Relaxed crystal structures

LiAu3Sn4 (P63mc), relaxed in PBE:
{"group": "P6_3mc", "cell": {"a": 4.584, "c": 20.937}, "sites": [["Li", "2b", "1/3", "2/3", 0], ["Au", "2a", 0, 0, 0.0483], ["Au", "2b", "1/3", "2/3", 0.7287], ["Au", "2b", "1/3", "2/3", 0.8682], ["Sn", "2a", 0, 0, 0.1839], ["Sn", "2a", 0, 0, 0.4176], ["Sn", "2b", "1/3", "2/3", 0.306], ["Sn", "2b", "1/3", "2/3", 0.5878]]}

Li2AuBi (F-43m), relaxed in PBE:
{"group": "F-43m", "cell": {"a": 6.803}, "sites": [["Bi", "4a", 0, 0, 0], ["Li", "4b", 0.5, 0.5, 0.5], ["Au", "4c", 0.25, 0.25, 0.25], ["Li", "4d", 0.75, 0.75, 0.75]]}

Rb2LiSn4 (P422), relaxed in PBE:
{"group": "P422", "cell": {"a": 7.937, "c": 8.973}, "sites": [["Sn", "8p", 0.2595, 0.1064, 0.1392], ["Li", "2g", 0, 0, 0.3329], ["Rb", "2f", 0.5, 0, 0.5], ["Rb", "2h", 0.5, 0.5, 0.206]]}

Cs3LiAu4 (I-43m), relaxed in PBE:
{"group": "I-43m", "cell": {"a": 8.64}, "sites": [["Li", "2a", 0, 0, 0], ["Cs", "6b", 0, 0.5, 0.5], ["Au", "8c", 0.1818, 0.1818, 0.1818]]}

LiAu (F-43m), relaxed in PBE:
{"group": "F-43m", "cell": {"a": 5.924}, "sites": [["Li", "4a", 0, 0, 0], ["Au", "4c", 0.25, 0.25, 0.25]]}

Cs3AuSn4 (Pmmn), relaxed in PBE:
{"group": "Pmmn", "origin": 2, "cell": {"a": 14.094, "b": 7.606, "c": 6.737}, "sites": [["Au", "2a", 0.25, 0.25, 0.3113], ["Sn", "4f", 0.3607, 0.25, 0.6642], ["Sn", "4e", 0.25, 0.4565, 0.9587], ["Cs", "2b", 0.25, 0.75, 0.4467], ["Cs", "4f", 0.5078, 0.25, 0.1661]]}

Cs3LiSn4 (Pmmn), relaxed in PBE:
{"group": "Pmmn", "origin": 2, "cell": {"a": 13.951, "b": 7.559, "c": 6.943}, "sites": [["Li", "2a", 0.25, 0.25, 0.309], ["Sn", "4f", 0.3598, 0.25, 0.6649], ["Sn", "4e", 0.25, 0.4535, 0.9535], ["Cs", "2b", 0.25, 0.75, 0.4462], ["Cs", "4f", 0.51, 0.25, 0.1645]]}

Cs5AuSn4 (I-4), relaxed in PBE:
{"group": "I-4", "cell": {"a": 11.485, "c": 7.748}, "sites": [["Sn", "8g", 0.122, 0.0514, 0.8677], ["Cs", "8g", 0.2351, 0.1285, 0.3727], ["Cs", "2c", 0, 0.5, 0.25], ["Au", "2d", 0, 0.5, 0.75]]}

Cs2AuSn (I-42m), relaxed in PBE:
{"group": "I-42m", "cell": {"a": 15.141, "c": 7.656}, "sites": [["Cs", "8f", 0.3285, 0, 0], ["Cs", "8i", 0.1406, 0.1406, 0.3983], ["Au", "8g", 0.3301, 0, 0.5], ["Sn", "8i", 0.071, 0.071, 0.8667]]}

Cs7Au3Sn4 (P-43m), relaxed in PBE:
{"group": "P-43m", "cell": {"a": 9.189}, "sites": [["Sn", "4e", 0.1148, 0.1148, 0.1148], ["Cs", "4e", 0.718, 0.718, 0.718], ["Cs", "3d", 0.5, 0, 0], ["Au", "3c", 0, 0.5, 0.5]]}

Cs3Au2Sn2 (P-42m), relaxed in PBE:
{"group": "P-42m", "cell": {"a": 10.222, "c": 6.922}, "sites": [["Cs", "2e", 0.5, 0, 0], ["Cs", "4n", 0.2478, 0.2478, 0.3906], ["Au", "1b", 0.5, 0.5, 0.5], ["Au", "1c", 0, 0, 0.5], ["Au", "2f", 0.5, 0, 0.5], ["Sn", "4n", 0.3923, 0.3923, 0.8555]]}

Cs2AuSn2 (I-4), relaxed in PBE:
{"group": "I-4", "cell": {"a": 11.846, "c": 6.621}, "sites": [["Sn", "8g", 0.1292, 0.0332, 0.8548], ["Cs", "8g", 0.2928, 0.1233, 0.3895], ["Au", "2b", 0, 0, 0.5], ["Au", "2c", 0, 0.5, 0.25]]}

Rb2AuSn (I-42m), relaxed in PBE:
{"group": "I-42m", "cell": {"a": 14.512, "c": 7.434}, "sites": [["Rb", "8f", 0.3292, 0, 0], ["Rb", "8i", 0.1401, 0.1401, 0.3971], ["Au", "8g", 0.3293, 0, 0.5], ["Sn", "8i", 0.0744, 0.0744, 0.8632]]}
